Relaxed structures from a DFT study of the reaction O-GaEt2* + H2O → O-GaEt(OH)* + C2H6 (co-reactant's ligand exchange; following O-H* + GaEt3 → O-GaEt2* + C2H6; the grafted Ga is bonded to one O and one OH of the surface) on hydroxylated β-Ga2O3(010), with 5.8 terminal OH and 5.8 bridging OH per nm²

They can include metastable forms and reference structures, such as a clean host or a free molecule. Learned potentials proposed many of the starting structures, and made any amorphous part.

A slab (C2Ga49H37O89), relaxed in r2SCAN+rVV10 with the first 64 atoms held:
177
Lattice="11.595 0 0 -2.9132 11.8541 0 0 0 30" pbc="T T F"
H 0.086 2.013 6
H 5.876 2.017 6.003
H 3.481 5.823 6.08
H 9.279 5.826 6.08
H 0.776 6.104 6.14
H 6.575 6.106 6.142
H 3.143 9.469 6.338
H 8.938 9.467 6.337
O 2.661 6.245 6.366
O 8.458 6.245 6.366
O -0.102 5.953 6.536
O 5.697 5.956 6.538
O 8.56 10.249 6.75
O 2.764 10.25 6.752
O -0.211 1.915 6.909
O 5.583 1.913 6.912
H -0.789 7.461 7.334
H 5.008 7.463 7.335
H 4.661 0.448 7.402
H 10.461 0.448 7.402
H -1.98 11.414 7.382
H 3.818 11.414 7.382
H 4.384 3.201 7.571
H 10.173 3.206 7.567
Ga 0.117 4.928 8.009
Ga 5.914 4.929 8.009
Ga 2.827 6.977 7.999
Ga 8.624 6.977 8
O 1.466 0.061 8.066
O 7.262 0.062 8.067
O -1.32 7.886 8.054
O 4.476 7.888 8.054
O 1.3 11.826 8.138
O 7.098 11.827 8.137
O 1.547 3.789 8.156
O 7.344 3.789 8.156
O 4.306 3.982 8.152
O 10.102 3.982 8.155
O 1.374 8.075 8.206
O 7.172 8.075 8.206
Ga 1.709 9.922 8.244
Ga 7.506 9.922 8.244
Ga 1.116 1.959 8.26
Ga 6.912 1.959 8.261
Ga 2.921 4.041 9.534
Ga 8.717 4.042 9.535
Ga 4.236 1.048 9.644
Ga 10.034 1.049 9.644
O 2.686 2.036 9.598
O 8.483 2.036 9.598
O 0.06 5.902 9.586
O 5.857 5.903 9.587
O 2.857 5.961 9.554
O 8.654 5.961 9.554
Ga -0.03 7.827 9.558
Ga 5.768 7.827 9.558
O 0.17 9.834 9.603
O 5.967 9.835 9.604
Ga -1.381 10.825 9.586
Ga 4.416 10.825 9.586
O 2.834 9.941 9.747
O 8.632 9.941 9.747
O 0.026 1.931 9.768
O 5.823 1.93 9.769
O -1.288 7.876 11.045
O 4.503 7.888 11.039
O 7.343 3.848 11.134
O 1.538 3.852 11.132
O 4.147 3.981 11.051
O 9.947 3.983 11.068
Ga -0.039 4.85 11.084
Ga 5.765 4.833 11.068
Ga 2.902 7.003 11.071
Ga 8.697 6.996 11.076
O 1.331 8.011 11.142
O 7.128 8.01 11.133
O 4.27 0.047 11.187
O 10.082 0.045 11.184
Ga 1.326 1.875 11.215
Ga 7.129 1.874 11.219
Ga 1.55 9.992 11.213
Ga 7.346 9.988 11.205
O -1.407 11.819 11.152
O 4.401 11.816 11.151
Ga 8.794 4.045 12.601
Ga 2.972 4.053 12.562
O 0.027 5.885 12.607
O 5.837 5.901 12.567
O 2.81 5.969 12.592
O 8.623 5.968 12.599
Ga -0.115 7.812 12.567
Ga 5.675 7.817 12.56
O 0.103 9.806 12.647
O 5.892 9.805 12.639
Ga 4.353 1.059 12.733
Ga 10.152 1.06 12.723
O 0.162 1.943 12.747
O 5.975 1.899 12.743
O 2.773 2.058 12.653
O 8.579 2.05 12.651
O 8.51 9.929 12.732
O 2.709 9.951 12.746
Ga -1.473 10.799 12.693
Ga 4.323 10.812 12.702
O 4.272 4.001 14.003
O -1.396 7.902 14.022
O 4.384 7.861 14.016
O 7.395 3.873 14.122
O 10.024 3.988 14.119
Ga 0.023 4.852 14.133
Ga 5.86 4.88 14.079
Ga 2.802 6.965 14.136
Ga 8.615 6.997 14.131
O 7.038 7.961 14.139
O 10.103 0.025 14.245
Ga 1.428 1.9 14.222
Ga 7.238 1.871 14.244
O 1.623 3.915 14.165
O 1.259 7.971 14.16
Ga 1.453 9.972 14.237
Ga 7.242 9.955 14.212
O -1.417 11.819 14.234
O 4.28 0.044 14.27
O 4.384 11.812 14.26
Ga 3.185 4.003 15.518
Ga -0.274 7.84 15.513
Ga 5.511 7.855 15.515
O 8.646 2.127 15.606
O 2.778 2.154 15.619
Ga 8.759 4.029 15.594
O 0.161 5.978 15.603
O 5.914 5.964 15.58
O 8.735 5.97 15.607
O 0.051 9.695 15.627
O 5.86 9.702 15.593
O 0.114 1.99 15.73
O 5.867 1.969 15.655
O 2.871 5.909 15.676
O 2.751 9.906 15.75
O 8.553 9.851 15.727
Ga 10.082 1.04 15.797
Ga 4.241 1.067 15.822
Ga -1.407 10.793 15.772
Ga 4.412 10.804 15.812
H 5.9 2.734 16.257
H 3.427 6.395 16.35
H -0.27 5.512 16.369
H 5.589 5.455 16.353
H 8.005 10.249 16.439
H 0.684 1.683 16.459
H 2.215 10.316 16.468
O 4.455 4.014 16.894
O 4.492 7.534 17.035
O 7.63 4.296 17.128
O 10.243 4.662 17.198
O -1.193 7.573 17.157
O 4.413 0.025 17.293
O 10.26 0.016 17.289
O -1.397 11.735 17.326
Ga 8.933 6.084 17.44
H 4.103 8.32 17.429
O 4.571 11.525 17.456
H 6.663 0.092 17.736
H 7.691 3.555 17.74
H -1.333 8.37 17.676
H -2.286 11.726 17.715
H 0.629 11.75 17.698
H 6.459 11.719 17.662
H 4.138 4.122 17.794
H 10.437 4.065 17.927
H 7.87 7.936 18.711
H 6.037 6.226 18.759
C 8.088 6.9 18.994
C 6.828 6.209 19.508
H 7.016 5.165 19.766
H 8.856 6.956 19.773
H 6.447 6.708 20.404
